Relaxed structures from a DFT study of interstitial H at the I2 stacking fault on (0001) in ZnO (P63mc)

They can include metastable forms and reference structures, such as a clean host or a free molecule. Learned potentials proposed many of the starting structures, and made any amorphous part.

A guest at one site (HO120Zn120, charge +1), relaxed in r2SCAN:
241
Lattice="9.7068 -5.6042 0 0 11.2085 0 -1.6178 -0.934 26.0828" pbc="T T T"
O 4.859 -2.8 1.965
O 8.094 -2.798 1.966
O 0.004 0.003 1.967
O 3.241 0.006 1.976
O 6.478 0.003 1.965
O 1.625 2.804 1.976
O 4.859 2.805 1.977
O 8.096 2.807 1.967
O 0.005 5.609 1.965
O 3.241 5.609 1.965
O 6.479 5.608 1.967
O 1.624 8.409 1.966
Zn 6.477 -3.732 2.581
Zn 1.62 -0.932 2.58
Zn 4.862 -0.933 2.578
Zn 8.096 -0.931 2.581
Zn 0.002 1.869 2.58
Zn 3.242 1.872 2.594
Zn 6.482 1.869 2.578
Zn 1.623 4.678 2.578
Zn 4.86 4.679 2.578
Zn 8.095 4.674 2.585
Zn 0.006 7.476 2.581
Zn 3.241 7.477 2.581
O 6.479 -3.73 4.566
O 1.619 -0.933 4.567
O 4.867 -0.933 4.564
O 8.098 -0.93 4.566
O 0.002 1.869 4.567
O 3.247 1.875 4.592
O 6.488 1.869 4.566
O 1.625 4.682 4.564
O 4.862 4.685 4.566
O 8.098 4.675 4.571
O 0.008 7.477 4.566
O 3.243 7.479 4.566
Zn 4.861 -2.801 5.18
Zn 8.093 -2.796 5.178
Zn 0.007 0.004 5.187
Zn 3.244 -0.014 5.158
Zn 6.482 0.001 5.179
Zn 1.609 2.816 5.158
Zn 4.883 2.819 5.15
Zn 8.103 2.808 5.181
Zn 0.005 5.611 5.18
Zn 3.241 5.613 5.179
Zn 6.483 5.614 5.181
Zn 1.625 8.407 5.178
O 4.86 -2.8 7.167
O 8.094 -2.793 7.167
O 0.015 0.009 7.178
O 3.245 -0.004 7.157
O 6.478 0.003 7.168
O 1.619 2.813 7.157
O 4.896 2.827 7.16
O 8.103 2.81 7.169
O 0.005 5.609 7.167
O 3.241 5.609 7.168
O 6.485 5.613 7.169
O 1.628 8.407 7.167
Zn 3.28 1.894 7.586
Zn 6.479 -3.727 7.78
Zn 1.626 -0.945 7.777
Zn 4.864 -0.936 7.779
Zn 8.098 -0.928 7.786
Zn -0.005 1.881 7.777
Zn 6.5 1.865 7.772
Zn 1.622 4.681 7.779
Zn 4.864 4.697 7.772
Zn 8.1 4.677 7.785
Zn 0.011 7.475 7.78
Zn 3.245 7.477 7.786
H 2.149 1.241 9.396
O 2.959 1.709 9.679
O 6.484 -3.745 9.764
O 4.894 -0.959 9.767
O 1.629 -0.912 9.774
O 8.105 -0.939 9.771
O 0.024 1.867 9.774
O 6.458 1.853 9.765
O 1.617 4.718 9.767
O 4.833 4.667 9.765
O 8.08 4.665 9.771
O -0.001 7.489 9.764
O 3.239 7.49 9.771
Zn 4.874 -2.833 10.414
Zn 8.089 -2.806 10.406
Zn -0.019 -0.01 10.421
Zn 6.499 -0.018 10.419
Zn 8.102 2.804 10.408
Zn -0.017 5.638 10.414
Zn 3.234 5.637 10.419
Zn 6.479 5.615 10.408
Zn 1.614 8.408 10.406
Zn 3.305 -0.195 10.522
Zn 5.037 2.908 10.484
Zn 1.483 2.96 10.522
O 4.849 -2.805 12.39
O 8.085 -2.808 12.384
O -0.008 -0.004 12.391
O 3.235 -0.014 12.438
O 6.468 -0.002 12.39
O 1.605 2.809 12.438
O 4.827 2.787 12.386
O 8.072 2.798 12.383
O -0.005 5.602 12.39
O 3.232 5.603 12.39
O 6.459 5.592 12.383
O 1.61 8.406 12.384
Zn 8.078 -4.675 13.036
Zn 6.467 -1.873 13.039
Zn 8.085 0.933 13.044
Zn 1.611 6.538 13.039
Zn 4.851 6.536 13.044
Zn -0.01 9.334 13.036
Zn 3.228 -1.904 13.072
Zn 1.601 0.925 13.052
Zn 4.862 0.919 13.065
Zn -0.035 3.748 13.072
Zn 6.473 3.737 13.059
Zn 3.227 3.752 13.065
O 8.082 -4.674 15.006
O 3.23 -1.876 15.03
O 6.465 -1.869 15.009
O 1.611 0.93 15.018
O 4.85 0.934 15.024
O 8.084 0.933 15.012
O -0.01 3.736 15.03
O 3.234 3.734 15.024
O 6.463 3.732 15.015
O 1.614 6.534 15.009
O 4.85 6.535 15.012
O -0.007 9.336 15.006
Zn 6.467 -3.737 15.658
Zn 1.608 -0.939 15.662
Zn 4.85 -0.938 15.665
Zn 8.076 -0.932 15.667
Zn -0.009 1.862 15.662
Zn 3.228 1.864 15.666
Zn 6.471 1.865 15.668
Zn 1.612 4.67 15.665
Zn 4.85 4.672 15.668
Zn 8.086 4.669 15.658
Zn -0.003 7.469 15.658
Zn 3.231 7.461 15.667
O 6.468 -3.737 17.624
O 1.613 -0.936 17.628
O 4.85 -0.936 17.63
O 8.084 -0.934 17.631
O -0.004 1.865 17.628
O 3.232 1.866 17.631
O 6.469 1.867 17.632
O 1.615 4.669 17.63
O 4.851 4.669 17.632
O 8.086 4.669 17.623
O -0.003 7.471 17.624
O 3.232 7.468 17.631
Zn 8.085 -4.672 18.267
Zn 3.231 -1.87 18.267
Zn 6.467 -1.871 18.27
Zn 1.613 0.932 18.269
Zn 4.85 0.933 18.27
Zn 8.088 0.934 18.27
Zn -0.004 3.734 18.267
Zn 3.232 3.735 18.27
Zn 6.47 3.736 18.27
Zn 1.613 6.537 18.27
Zn 4.852 6.538 18.27
Zn -0.004 9.338 18.267
O 8.088 -4.671 20.236
O 3.234 -1.868 20.237
O 6.47 -1.869 20.239
O 1.617 0.934 20.238
O 4.852 0.934 20.239
O 8.089 0.934 20.239
O -0.001 3.735 20.237
O 3.235 3.736 20.239
O 6.471 3.736 20.239
O 1.617 6.538 20.239
O 4.853 6.538 20.239
O -0.001 9.34 20.236
Zn 6.471 -3.737 20.872
Zn 1.617 -0.934 20.871
Zn 4.852 -0.934 20.871
Zn 8.089 -0.934 20.87
Zn -0.001 1.868 20.871
Zn 3.234 1.868 20.872
Zn 6.47 1.868 20.871
Zn 1.616 4.669 20.871
Zn 4.852 4.67 20.871
Zn 8.089 4.671 20.872
Zn -0.001 7.473 20.872
Zn 3.235 7.473 20.87
O 6.474 -3.736 22.845
O 1.619 -0.932 22.845
O 4.854 -0.933 22.845
O 8.091 -0.933 22.844
O 0.002 1.869 22.845
O 3.236 1.869 22.846
O 6.472 1.869 22.845
O 1.619 4.67 22.845
O 4.854 4.671 22.845
O 8.091 4.672 22.845
O 0.001 7.475 22.845
O 3.237 7.474 22.844
Zn 8.091 -4.669 23.473
Zn 3.236 -1.866 23.472
Zn 6.473 -1.867 23.469
Zn 1.619 0.935 23.474
Zn 4.854 0.936 23.473
Zn 8.09 0.935 23.47
Zn 0.001 3.736 23.472
Zn 3.237 3.736 23.473
Zn 6.473 3.737 23.47
Zn 1.619 6.539 23.469
Zn 4.855 6.539 23.47
Zn 0.002 9.342 23.473
O 6.475 -1.866 25.447
O 8.093 0.937 25.447
O 6.475 3.739 25.447
O 1.621 6.54 25.447
O 4.857 6.541 25.447
O 8.094 -4.667 25.451
O 3.237 -1.865 25.45
O 1.622 0.937 25.453
O 4.856 0.938 25.451
O 0.003 3.737 25.45
O 3.24 3.737 25.451
O 0.005 9.344 25.451
Zn 3.239 -3.734 26.066
Zn 6.475 -3.733 26.067
Zn -1.615 -0.932 26.068
Zn 1.621 -0.931 26.075
Zn 4.857 -0.932 26.066
Zn 0.004 1.87 26.075
Zn 3.239 1.87 26.075
Zn 6.476 1.871 26.068
Zn -1.615 4.673 26.066
Zn 1.621 4.673 26.066
Zn 4.858 4.673 26.068
Zn 0.004 7.474 26.067

A guest at one site (HO120Zn120, charge +1), relaxed in r2SCAN:
241
Lattice="9.7068 -5.6042 0 0 11.2085 0 -1.6178 -0.934 26.0828" pbc="T T T"
Zn 0 0.001 -0.002
O 4.855 -2.802 1.968
O 8.093 -2.804 1.974
O 0 0.001 1.979
O 3.232 -0.001 1.974
O 6.472 0.001 1.967
O 1.615 2.801 1.974
O 4.853 2.802 1.968
O 8.09 2.807 1.974
O 0 5.606 1.968
O 3.236 5.605 1.967
O 6.475 5.603 1.974
O 1.618 8.411 1.974
Zn 6.472 -3.736 2.586
Zn 1.616 -0.932 2.602
Zn 4.854 -0.934 2.584
Zn 8.09 -0.933 2.584
Zn 0.001 1.866 2.602
Zn 3.236 1.869 2.586
Zn 6.471 1.869 2.584
Zn 1.618 4.671 2.584
Zn 4.854 4.67 2.584
Zn 8.092 4.672 2.602
Zn 0.001 7.473 2.586
Zn 3.237 7.473 2.584
O 6.472 -3.735 4.57
O 1.614 -0.93 4.591
O 4.854 -0.933 4.567
O 8.09 -0.933 4.567
O 0.001 1.863 4.591
O 3.237 1.869 4.57
O 6.472 1.869 4.567
O 1.618 4.671 4.567
O 4.854 4.671 4.567
O 8.095 4.674 4.591
O 0.001 7.473 4.57
O 3.237 7.473 4.567
Zn 4.853 -2.801 5.181
Zn 8.085 -2.797 5.182
Zn 0.001 0.001 5.218
Zn 3.242 0.003 5.182
Zn 6.472 0.001 5.179
Zn 1.624 2.807 5.182
Zn 4.855 2.803 5.181
Zn 8.089 2.797 5.182
Zn 0.001 5.604 5.181
Zn 3.236 5.605 5.179
Zn 6.466 5.608 5.182
Zn 1.619 8.401 5.182
O 4.855 -2.802 7.165
O 8.083 -2.795 7.172
O 0.001 0.001 7.232
O 3.245 0.003 7.172
O 6.472 0.001 7.163
O 1.625 2.809 7.172
O 4.853 2.803 7.165
O 8.088 2.794 7.172
O 0.001 5.606 7.165
O 3.236 5.605 7.163
O 6.463 5.608 7.172
O 1.621 8.398 7.172
Zn 6.467 -3.733 7.786
Zn 1.651 -0.952 7.761
Zn 4.864 -0.938 7.782
Zn 8.089 -0.923 7.782
Zn 0.001 1.907 7.761
Zn 3.241 1.872 7.786
Zn 6.463 1.863 7.782
Zn 1.619 4.681 7.782
Zn 4.845 4.667 7.782
Zn 8.057 4.652 7.761
Zn 0.001 7.468 7.786
Zn 3.245 7.467 7.782
O 6.478 -3.739 9.772
O 1.632 -0.941 9.785
O 4.861 -0.942 9.765
O 8.093 -0.923 9.765
O 0.001 1.884 9.785
O 3.23 1.865 9.772
O 6.461 1.867 9.765
O 1.615 4.681 9.765
O 4.847 4.663 9.765
O 8.077 4.663 9.785
O 0.001 7.48 9.772
O 3.247 7.471 9.765
Zn 0.001 0.001 10.069
Zn 4.859 -2.804 10.399
Zn 8.075 -2.779 10.389
Zn 3.263 0.002 10.389
Zn 6.472 0.001 10.391
Zn 1.633 2.825 10.389
Zn 4.849 2.8 10.399
Zn 8.078 2.779 10.389
Zn 0.001 5.611 10.399
Zn 3.236 5.605 10.391
Zn 6.445 5.607 10.389
Zn 1.631 8.383 10.389
O 4.859 -2.804 12.383
O 8.083 -2.767 12.373
O 3.269 -0.011 12.373
O 6.472 0.001 12.374
O 1.625 2.837 12.373
O 4.849 2.8 12.383
O 8.063 2.78 12.373
O 0.001 5.611 12.383
O 3.236 5.605 12.374
O 6.439 5.593 12.373
O 1.645 8.384 12.373
O 0.001 0.001 12.78
Zn 7.91 -4.566 13.034
Zn 3.247 -1.873 13.031
Zn 6.451 -1.846 13.032
Zn 4.883 0.942 13.032
Zn 8.082 0.907 13.032
Zn 1.798 1.039 13.034
Zn 0.001 3.749 13.031
Zn 6.461 3.731 13.03
Zn 3.257 3.758 13.032
Zn 1.627 6.511 13.032
Zn 4.826 6.546 13.032
Zn 0.001 9.134 13.034
H 0.001 0.001 13.757
O 8.095 -4.672 15.003
O 3.241 -1.87 15.002
O 6.475 -1.87 15.005
O 1.614 0.932 15.003
O 4.85 0.933 15.005
O 8.09 0.939 15.005
O 0.001 3.742 15.002
O 3.233 3.734 15.005
O 6.467 3.734 15.002
O 1.618 6.543 15.005
O 4.858 6.537 15.005
O 0.001 9.347 15.003
Zn 6.467 -3.732 15.666
Zn 1.638 -0.945 15.669
Zn 4.858 -0.935 15.654
Zn 8.089 -0.929 15.653
Zn 0.001 1.891 15.669
Zn 3.241 1.872 15.666
Zn 6.469 1.866 15.653
Zn 1.619 4.675 15.654
Zn 4.85 4.67 15.653
Zn 8.07 4.66 15.668
Zn 0.001 7.467 15.666
Zn 3.239 7.47 15.653
O 6.473 -3.736 17.625
O 1.619 -0.934 17.625
O 4.854 -0.934 17.619
O 8.09 -0.933 17.619
O 0.001 1.87 17.625
O 3.235 1.868 17.626
O 6.471 1.869 17.619
O 1.618 4.671 17.619
O 4.854 4.67 17.619
O 8.089 4.67 17.625
O 0.001 7.474 17.625
O 3.237 7.473 17.619
Zn 8.089 -4.669 18.27
Zn 3.24 -1.87 18.268
Zn 6.473 -1.865 18.266
Zn 1.618 0.935 18.27
Zn 4.855 0.933 18.266
Zn 8.087 0.934 18.266
Zn 0 3.741 18.268
Zn 3.235 3.739 18.266
Zn 6.468 3.735 18.268
Zn 1.62 6.539 18.266
Zn 4.853 6.537 18.266
Zn 0 9.341 18.27
O 8.09 -4.67 20.235
O 3.237 -1.868 20.234
O 6.472 -1.867 20.233
O 1.618 0.935 20.236
O 4.854 0.935 20.233
O 8.089 0.935 20.233
O 0.001 3.737 20.234
O 3.236 3.737 20.233
O 6.472 3.737 20.234
O 1.619 6.539 20.233
O 4.854 6.539 20.233
O 0.001 9.342 20.235
Zn 6.471 -3.735 20.871
Zn 1.619 -0.934 20.873
Zn 4.855 -0.933 20.872
Zn 8.089 -0.933 20.873
Zn 0.001 1.869 20.873
Zn 3.237 1.869 20.872
Zn 6.472 1.869 20.872
Zn 1.619 4.671 20.872
Zn 4.854 4.671 20.872
Zn 8.089 4.671 20.873
Zn 0.001 7.473 20.871
Zn 3.237 7.473 20.873
O 6.472 -3.736 22.842
O 1.618 -0.934 22.844
O 4.854 -0.933 22.843
O 8.089 -0.933 22.844
O 0 1.868 22.844
O 3.236 1.869 22.843
O 6.472 1.869 22.843
O 1.618 4.671 22.843
O 4.854 4.671 22.843
O 8.089 4.671 22.843
O 0 7.473 22.842
O 3.237 7.473 22.844
Zn 8.089 -4.67 23.476
Zn 3.236 -1.867 23.474
Zn 6.472 -1.868 23.474
Zn 1.618 0.934 23.475
Zn 4.854 0.935 23.474
Zn 8.089 0.936 23.475
Zn 0 3.736 23.474
Zn 3.237 3.737 23.474
Zn 6.472 3.737 23.476
Zn 1.618 6.539 23.474
Zn 4.855 6.538 23.475
Zn 0 9.341 23.476
O 3.235 -1.867 25.449
O 6.472 -1.869 25.449
O 4.855 0.936 25.449
O 0 3.735 25.449
O 3.238 3.738 25.449
O 1.617 6.54 25.449
O 8.089 -4.671 25.451
O 1.617 0.934 25.451
O 8.09 0.936 25.451
O 6.473 3.738 25.451
O 4.855 6.538 25.451
O -0.001 9.342 25.451
Zn 3.236 -3.736 26.071
Zn 6.473 -3.737 26.077
Zn 1.616 -0.934 26.076
Zn 4.854 -0.933 26.071
Zn -0.001 1.868 26.076
Zn 3.236 1.869 26.071
Zn 6.472 1.871 26.077
Zn -1.617 4.671 26.071
Zn 1.618 4.671 26.071
Zn 4.856 4.67 26.077
Zn 0 7.475 26.077

A guest at one site (HO120Zn120, charge +1), relaxed in r2SCAN:
241
Lattice="9.7068 -5.6042 0 0 11.2085 0 -1.6178 -0.934 26.0828" pbc="T T T"
Zn 4.854 -2.803 0
Zn 8.088 -2.801 0
Zn -0.001 0 0.002
Zn 3.236 -0.001 0.002
Zn 6.473 -0.001 0.002
Zn 1.617 2.803 0.002
Zn 4.854 2.803 0.001
Zn 8.091 2.803 0
Zn -0.001 5.605 0
Zn 3.236 5.606 0.002
Zn 6.473 5.605 0
Zn 1.618 8.405 0
O 4.854 -2.802 1.974
O 8.09 -2.802 1.974
O 0 0 1.976
O 3.236 0 1.976
O 6.472 0 1.976
O 1.618 2.802 1.976
O 4.853 2.802 1.976
O 8.09 2.803 1.974
O 0 5.605 1.974
O 3.236 5.605 1.976
O 6.472 5.605 1.974
O 1.618 8.407 1.974
Zn 6.472 -3.736 2.601
Zn 1.618 -0.934 2.603
Zn 4.853 -0.934 2.601
Zn 8.09 -0.934 2.601
Zn 0 1.868 2.603
Zn 3.235 1.868 2.602
Zn 6.472 1.869 2.6
Zn 1.618 4.67 2.601
Zn 4.854 4.67 2.6
Zn 8.09 4.671 2.602
Zn 0.001 7.473 2.601
Zn 3.236 7.473 2.601
O 6.473 -3.736 4.579
O 1.618 -0.932 4.582
O 4.853 -0.933 4.58
O 8.09 -0.935 4.579
O 0.002 1.868 4.582
O 3.235 1.868 4.581
O 6.471 1.869 4.579
O 1.618 4.669 4.58
O 4.854 4.67 4.579
O 8.091 4.671 4.581
O 0.001 7.473 4.579
O 3.236 7.474 4.579
Zn 4.854 -2.802 5.197
Zn 8.091 -2.802 5.2
Zn 0.001 0.001 5.204
Zn 3.236 0.001 5.204
Zn 6.472 0 5.197
Zn 1.618 2.802 5.204
Zn 4.853 2.802 5.199
Zn 8.089 2.802 5.197
Zn 0.001 5.605 5.197
Zn 3.236 5.605 5.197
Zn 6.471 5.604 5.197
Zn 1.618 8.408 5.2
O 4.856 -2.802 7.18
O 8.093 -2.804 7.183
O 0.001 0.001 7.189
O 3.236 0.001 7.188
O 6.473 -0.001 7.179
O 1.618 2.802 7.188
O 4.851 2.801 7.182
O 8.088 2.802 7.18
O 0.001 5.606 7.18
O 3.236 5.606 7.179
O 6.47 5.603 7.18
O 1.618 8.411 7.183
Zn 6.473 -3.737 7.793
Zn 1.618 -0.933 7.803
Zn 4.857 -0.935 7.792
Zn 8.091 -0.934 7.793
Zn 0.001 1.868 7.803
Zn 3.236 1.868 7.803
Zn 6.47 1.867 7.793
Zn 1.618 4.674 7.792
Zn 4.852 4.67 7.793
Zn 8.087 4.669 7.793
Zn 0 7.474 7.793
Zn 3.236 7.474 7.793
O 6.477 -3.739 9.778
O 1.618 -0.928 9.795
O 4.858 -0.936 9.78
O 8.095 -0.936 9.777
O 0.006 1.866 9.795
O 3.231 1.866 9.795
O 6.467 1.865 9.777
O 1.618 4.675 9.78
O 4.849 4.668 9.777
O 8.085 4.668 9.781
O 0 7.478 9.778
O 3.237 7.478 9.777
Zn 4.86 -2.806 10.39
Zn 8.088 -2.801 10.396
Zn -0.013 -0.008 10.386
Zn 3.25 -0.008 10.386
Zn 6.479 -0.002 10.39
Zn 1.618 2.818 10.386
Zn 4.856 2.803 10.396
Zn 8.084 2.798 10.39
Zn 0 5.612 10.39
Zn 3.237 5.612 10.39
Zn 6.465 5.602 10.39
Zn 1.618 8.405 10.396
O 4.864 -2.803 12.38
O 8.095 -2.805 12.389
O -0.002 -0.001 12.411
O 3.239 -0.002 12.41
O 6.478 -0.008 12.38
O 1.618 2.806 12.411
O 4.849 2.799 12.389
O 8.079 2.801 12.38
O 0.004 5.614 12.38
O 3.232 5.614 12.38
O 6.466 5.596 12.38
O 1.618 8.413 12.389
Zn 1.618 0.934 12.819
Zn 8.065 -4.67 13
Zn 3.249 -1.889 13
Zn 6.476 -1.87 13.013
Zn 4.878 0.934 12.999
Zn 8.09 0.934 13.001
Zn 6.468 3.734 13.013
Zn -0.011 3.758 13
Zn 3.248 3.758 12.999
Zn 1.618 6.543 13.013
Zn 4.854 6.539 13.001
Zn -0.012 9.32 13
O 8.052 -4.683 14.987
O 3.266 -1.894 14.987
O 6.476 -1.87 14.999
O 4.891 0.921 14.987
O 8.089 0.934 14.985
O 6.467 3.734 14.999
O -0.007 3.775 14.987
O 3.243 3.775 14.987
O 1.618 6.543 14.999
O 4.854 6.539 14.985
O -0.03 9.315 14.987
O 1.618 0.934 15.213
Zn 6.44 -3.729 15.643
Zn 1.618 -1.158 15.64
Zn 4.865 -0.94 15.645
Zn 8.067 -0.91 15.643
Zn 6.504 1.876 15.643
Zn -0.193 1.98 15.64
Zn 3.43 1.98 15.64
Zn 1.618 4.683 15.645
Zn 4.876 4.695 15.643
Zn 8.079 4.664 15.645
Zn -0.009 7.441 15.643
Zn 3.246 7.441 15.643
H 1.62 0.934 16.189
O 6.476 -3.738 17.612
O 1.618 -0.913 17.595
O 4.852 -0.933 17.612
O 8.093 -0.937 17.612
O 0.019 1.858 17.596
O 3.218 1.858 17.595
O 6.467 1.867 17.612
O 1.618 4.668 17.612
O 4.85 4.667 17.612
O 8.091 4.671 17.612
O 0.001 7.477 17.612
O 3.235 7.477 17.612
Zn 8.09 -4.673 18.262
Zn 3.239 -1.866 18.262
Zn 6.472 -1.868 18.258
Zn 4.853 0.931 18.262
Zn 8.089 0.934 18.26
Zn 0.003 3.738 18.262
Zn 3.233 3.738 18.262
Zn 6.471 3.736 18.258
Zn 1.618 6.539 18.258
Zn 4.854 6.538 18.26
Zn -0.002 9.342 18.262
Zn 1.618 0.934 18.35
O 8.093 -4.669 20.225
O 3.233 -1.865 20.225
O 6.471 -1.867 20.224
O 4.85 0.936 20.225
O 8.09 0.934 20.224
O 0.001 3.733 20.225
O 3.235 3.732 20.225
O 6.472 3.737 20.224
O 1.618 6.538 20.224
O 4.854 6.539 20.224
O 0.004 9.343 20.225
O 1.618 0.934 20.273
Zn 6.471 -3.736 20.869
Zn 1.618 -0.949 20.894
Zn 4.854 -0.934 20.871
Zn 8.089 -0.933 20.869
Zn -0.013 1.876 20.894
Zn 3.249 1.876 20.894
Zn 6.472 1.869 20.869
Zn 1.618 4.671 20.871
Zn 4.855 4.671 20.869
Zn 8.089 4.67 20.871
Zn 0 7.472 20.868
Zn 3.236 7.472 20.869
O 6.472 -3.736 22.836
O 4.854 -0.934 22.838
O 8.09 -0.934 22.836
O 6.471 1.868 22.836
O 1.618 4.67 22.838
O 4.853 4.67 22.836
O 8.089 4.67 22.837
O 0 7.473 22.836
O 3.236 7.473 22.836
O 1.618 -0.936 22.853
O -0.002 1.869 22.853
O 3.238 1.869 22.854
Zn 8.085 -4.672 23.484
Zn 3.24 -1.87 23.484
Zn 6.473 -1.869 23.477
Zn 1.618 0.934 23.486
Zn 4.858 0.932 23.484
Zn 8.089 0.934 23.476
Zn 0 3.741 23.484
Zn 3.236 3.741 23.484
Zn 6.47 3.736 23.476
Zn 1.618 6.54 23.477
Zn 4.854 6.538 23.476
Zn -0.004 9.338 23.484
O 6.472 -1.868 25.447
O 8.089 0.934 25.447
O 6.472 3.736 25.447
O 1.618 6.539 25.447
O 4.854 6.539 25.447
O 8.088 -4.671 25.452
O 3.237 -1.869 25.453
O 1.618 0.934 25.455
O 4.855 0.934 25.453
O 0 3.738 25.453
O 3.236 3.738 25.453
O -0.001 9.34 25.452
